Relaxed structures from a DFT study of BHI2 adsorbed on Mo(110)

They can include metastable forms and reference structures, such as a clean host or a free molecule. Learned potentials proposed many of the starting structures, and made any amorphous part.

A slab (BHI2Mo64), relaxed in rev-vdW-DF2 with the first 32 atoms held:
68
Lattice="10.9074 0 0 -3.6358 10.2836 0 0 0 25" pbc="T T F"
Mo 0 0 6
Mo 2.727 0 6
Mo 5.454 0 6
Mo 8.181 0 6
Mo -0.909 2.571 6
Mo 1.818 2.571 6
Mo 4.545 2.571 6
Mo 7.272 2.571 6
Mo -1.818 5.142 6
Mo 0.909 5.142 6
Mo 3.636 5.142 6
Mo 6.363 5.142 6
Mo -2.727 7.713 6
Mo 0 7.713 6
Mo 2.727 7.713 6
Mo 5.454 7.713 6
Mo 0.909 1.285 8.226
Mo 3.636 1.285 8.226
Mo 6.363 1.285 8.226
Mo 9.089 1.285 8.226
Mo 0 3.856 8.226
Mo 2.727 3.856 8.226
Mo 5.454 3.856 8.226
Mo 8.181 3.856 8.226
Mo -0.909 6.427 8.226
Mo 1.818 6.427 8.226
Mo 4.545 6.427 8.226
Mo 7.272 6.427 8.226
Mo -1.818 8.998 8.226
Mo 0.909 8.998 8.226
Mo 3.636 8.998 8.226
Mo 6.363 8.998 8.226
Mo 8.19 0.021 10.448
Mo -0.887 2.575 10.441
Mo 4.565 2.577 10.434
Mo 0.889 5.119 10.431
Mo 2.716 7.697 10.436
Mo 8.168 7.694 10.433
Mo 0.011 -0.001 10.475
Mo 1.829 2.557 10.476
Mo 7.276 2.572 10.474
Mo 3.63 5.136 10.47
Mo 6.348 5.147 10.466
Mo 9.081 5.141 10.466
Mo -0.008 7.714 10.474
Mo 5.443 7.722 10.484
Mo -0.899 10.279 10.474
Mo 1.827 10.28 10.489
Mo 3.682 1.261 12.622
Mo 9.135 1.27 12.607
Mo 0.014 3.875 12.588
Mo 2.751 3.855 12.589
Mo 5.445 3.887 12.606
Mo 8.179 3.876 12.581
Mo -0.935 6.442 12.604
Mo 1.786 6.374 12.611
Mo 7.249 6.424 12.607
Mo 6.421 8.936 12.596
Mo -1.784 8.962 12.618
Mo 0.828 1.341 12.656
Mo 6.271 1.36 12.65
Mo 4.493 6.46 12.674
Mo 0.993 8.91 12.674
Mo 3.675 9.031 12.675
B 2.755 7.634 14.086
I 2.26 0.311 14.899
I 7.71 0.466 14.909
H 2.684 7.594 15.291

A slab (BHI2Mo64), relaxed in rev-vdW-DF2 with the first 32 atoms held:
68
Lattice="10.9074 0 0 -3.6358 10.2836 0 0 0 25" pbc="T T F"
Mo 0 0 6
Mo 2.727 0 6
Mo 5.454 0 6
Mo 8.181 0 6
Mo -0.909 2.571 6
Mo 1.818 2.571 6
Mo 4.545 2.571 6
Mo 7.272 2.571 6
Mo -1.818 5.142 6
Mo 0.909 5.142 6
Mo 3.636 5.142 6
Mo 6.363 5.142 6
Mo -2.727 7.713 6
Mo 0 7.713 6
Mo 2.727 7.713 6
Mo 5.454 7.713 6
Mo 0.909 1.285 8.226
Mo 3.636 1.285 8.226
Mo 6.363 1.285 8.226
Mo 9.089 1.285 8.226
Mo 0 3.856 8.226
Mo 2.727 3.856 8.226
Mo 5.454 3.856 8.226
Mo 8.181 3.856 8.226
Mo -0.909 6.427 8.226
Mo 1.818 6.427 8.226
Mo 4.545 6.427 8.226
Mo 7.272 6.427 8.226
Mo -1.818 8.998 8.226
Mo 0.909 8.998 8.226
Mo 3.636 8.998 8.226
Mo 6.363 8.998 8.226
Mo 7.272 2.571 10.449
Mo 2.724 0.001 10.464
Mo 8.173 0.007 10.47
Mo 10.905 0.002 10.456
Mo 1.818 2.571 10.459
Mo 4.553 2.567 10.47
Mo 9.99 2.575 10.47
Mo -1.815 5.146 10.457
Mo 0.911 5.141 10.464
Mo 3.638 5.141 10.455
Mo 6.37 5.136 10.47
Mo -2.729 7.715 10.464
Mo 0 7.713 10.468
Mo 2.729 7.711 10.464
Mo 5.454 7.713 10.459
Mo 1.815 10.28 10.457
Mo 0.91 1.285 12.606
Mo 3.617 1.284 12.595
Mo 9.11 1.271 12.582
Mo 0.018 3.859 12.595
Mo 2.724 3.857 12.606
Mo 5.43 3.873 12.578
Mo -0.897 6.443 12.595
Mo 1.825 6.422 12.601
Mo 4.543 6.43 12.606
Mo 7.266 6.446 12.595
Mo -1.825 9.004 12.601
Mo 0.899 8.982 12.595
Mo 3.639 8.981 12.595
Mo 6.364 8.997 12.606
Mo 6.358 1.277 12.662
Mo 8.188 3.865 12.662
I 6.148 1.097 15.468
I 8.296 4.123 15.467
B 7.202 2.625 16.523
H 7.179 2.639 17.713

A slab (BHI2Mo64), relaxed in rev-vdW-DF2 with the first 32 atoms held:
68
Lattice="10.9074 0 0 -3.6358 10.2836 0 0 0 25" pbc="T T F"
Mo 0 0 6
Mo 2.727 0 6
Mo 5.454 0 6
Mo 8.181 0 6
Mo -0.909 2.571 6
Mo 1.818 2.571 6
Mo 4.545 2.571 6
Mo 7.272 2.571 6
Mo -1.818 5.142 6
Mo 0.909 5.142 6
Mo 3.636 5.142 6
Mo 6.363 5.142 6
Mo -2.727 7.713 6
Mo 0 7.713 6
Mo 2.727 7.713 6
Mo 5.454 7.713 6
Mo 0.909 1.285 8.226
Mo 3.636 1.285 8.226
Mo 6.363 1.285 8.226
Mo 9.089 1.285 8.226
Mo 0 3.856 8.226
Mo 2.727 3.856 8.226
Mo 5.454 3.856 8.226
Mo 8.181 3.856 8.226
Mo -0.909 6.427 8.226
Mo 1.818 6.427 8.226
Mo 4.545 6.427 8.226
Mo 7.272 6.427 8.226
Mo -1.818 8.998 8.226
Mo 0.909 8.998 8.226
Mo 3.636 8.998 8.226
Mo 6.363 8.998 8.226
Mo 0 0.002 10.467
Mo 8.175 0.004 10.452
Mo -0.911 2.575 10.459
Mo 1.81 2.57 10.466
Mo 4.543 2.571 10.463
Mo 7.271 2.574 10.451
Mo 0.917 5.138 10.47
Mo 3.632 5.131 10.464
Mo 9.081 5.146 10.47
Mo 6.367 5.152 10.464
Mo -2.719 7.714 10.465
Mo 0.002 7.709 10.459
Mo 2.728 7.71 10.451
Mo 5.456 7.712 10.463
Mo -0.909 10.282 10.467
Mo 1.823 10.28 10.452
Mo 3.617 1.242 12.565
Mo 0.899 1.295 12.608
Mo 6.373 1.252 12.608
Mo 9.082 1.306 12.601
Mo 5.479 3.779 12.602
Mo 8.184 3.841 12.61
Mo 0.015 3.854 12.609
Mo -0.925 6.43 12.609
Mo 1.815 6.442 12.609
Mo 4.519 6.504 12.602
Mo -1.808 8.989 12.609
Mo 0.916 8.978 12.601
Mo 3.626 9.031 12.608
Mo 6.383 9.041 12.564
Mo 2.698 3.889 12.658
Mo 7.3 6.393 12.659
I 4.326 3.43 15.177
I 5.676 6.865 15.179
B 4.983 5.153 16.307
H 4.959 5.164 17.498

A slab (BHI2Mo64), relaxed in rev-vdW-DF2 with the first 32 atoms held:
68
Lattice="10.9074 0 0 -3.6358 10.2836 0 0 0 25" pbc="T T F"
Mo 0 0 6
Mo 2.727 0 6
Mo 5.454 0 6
Mo 8.181 0 6
Mo -0.909 2.571 6
Mo 1.818 2.571 6
Mo 4.545 2.571 6
Mo 7.272 2.571 6
Mo -1.818 5.142 6
Mo 0.909 5.142 6
Mo 3.636 5.142 6
Mo 6.363 5.142 6
Mo -2.727 7.713 6
Mo 0 7.713 6
Mo 2.727 7.713 6
Mo 5.454 7.713 6
Mo 0.909 1.285 8.226
Mo 3.636 1.285 8.226
Mo 6.363 1.285 8.226
Mo 9.089 1.285 8.226
Mo 0 3.856 8.226
Mo 2.727 3.856 8.226
Mo 5.454 3.856 8.226
Mo 8.181 3.856 8.226
Mo -0.909 6.427 8.226
Mo 1.818 6.427 8.226
Mo 4.545 6.427 8.226
Mo 7.272 6.427 8.226
Mo -1.818 8.998 8.226
Mo 0.909 8.998 8.226
Mo 3.636 8.998 8.226
Mo 6.363 8.998 8.226
Mo 4.549 10.28 10.45
Mo 2.726 -0.001 10.469
Mo 5.453 -0.001 10.466
Mo 10.902 0.004 10.459
Mo 1.816 2.574 10.46
Mo 4.536 2.571 10.464
Mo 7.271 2.571 10.468
Mo 9.992 2.578 10.459
Mo 0.905 5.142 10.462
Mo 3.644 5.139 10.47
Mo 6.365 5.131 10.469
Mo -1.82 5.152 10.462
Mo -2.723 7.72 10.456
Mo 0.003 7.713 10.465
Mo 2.73 7.71 10.458
Mo 5.458 7.708 10.458
Mo 6.352 1.234 12.562
Mo 0.903 1.294 12.601
Mo 3.619 1.292 12.608
Mo 9.094 1.26 12.609
Mo 8.205 3.803 12.634
Mo -0.003 3.855 12.605
Mo 2.73 3.851 12.609
Mo 5.411 3.883 12.649
Mo -0.884 6.429 12.605
Mo 1.811 6.427 12.605
Mo 4.525 6.437 12.601
Mo 7.279 6.48 12.629
Mo -1.796 9.026 12.583
Mo 0.915 8.993 12.606
Mo 3.639 8.98 12.604
Mo 6.348 9.03 12.597
I 6.891 3.366 15.151
I 7.58 6.952 15.392
B 6.985 5.163 16.381
H 6.736 5.108 17.544

A slab (BHI2Mo64), relaxed in rev-vdW-DF2 with the first 32 atoms held:
68
Lattice="10.9074 0 0 -3.6358 10.2836 0 0 0 25" pbc="T T F"
Mo 0 0 6
Mo 2.727 0 6
Mo 5.454 0 6
Mo 8.181 0 6
Mo -0.909 2.571 6
Mo 1.818 2.571 6
Mo 4.545 2.571 6
Mo 7.272 2.571 6
Mo -1.818 5.142 6
Mo 0.909 5.142 6
Mo 3.636 5.142 6
Mo 6.363 5.142 6
Mo -2.727 7.713 6
Mo 0 7.713 6
Mo 2.727 7.713 6
Mo 5.454 7.713 6
Mo 0.909 1.285 8.226
Mo 3.636 1.285 8.226
Mo 6.363 1.285 8.226
Mo 9.089 1.285 8.226
Mo 0 3.856 8.226
Mo 2.727 3.856 8.226
Mo 5.454 3.856 8.226
Mo 8.181 3.856 8.226
Mo -0.909 6.427 8.226
Mo 1.818 6.427 8.226
Mo 4.545 6.427 8.226
Mo 7.272 6.427 8.226
Mo -1.818 8.998 8.226
Mo 0.909 8.998 8.226
Mo 3.636 8.998 8.226
Mo 6.363 8.998 8.226
Mo 2.741 0.018 10.433
Mo 9.982 2.555 10.448
Mo 6.364 5.121 10.434
Mo 0.92 5.157 10.437
Mo 2.742 7.739 10.431
Mo 4.548 10.261 10.441
Mo 5.452 0.008 10.466
Mo 1.805 2.578 10.485
Mo 4.536 2.583 10.466
Mo 7.272 2.567 10.473
Mo -1.812 5.135 10.49
Mo 3.639 5.149 10.47
Mo -2.719 7.705 10.473
Mo -0.004 7.72 10.475
Mo 5.471 7.707 10.476
Mo -3.631 10.273 10.474
Mo 9.119 1.248 12.607
Mo 0.987 1.251 12.597
Mo 3.631 1.308 12.607
Mo 6.344 1.28 12.581
Mo 5.422 3.855 12.605
Mo 4.554 6.406 12.589
Mo 7.31 6.391 12.622
Mo 1.857 6.476 12.612
Mo -1.773 8.978 12.617
Mo 0.886 9.018 12.605
Mo 3.622 8.979 12.588
Mo -0.019 3.809 12.676
Mo 2.679 3.894 12.675
Mo 8.08 3.918 12.65
Mo -0.797 6.377 12.673
Mo 6.283 9.056 12.656
B 0.993 5.142 14.086
I 9.402 2.858 14.909
I 7.731 8.049 14.899
H 1.005 5.223 15.291
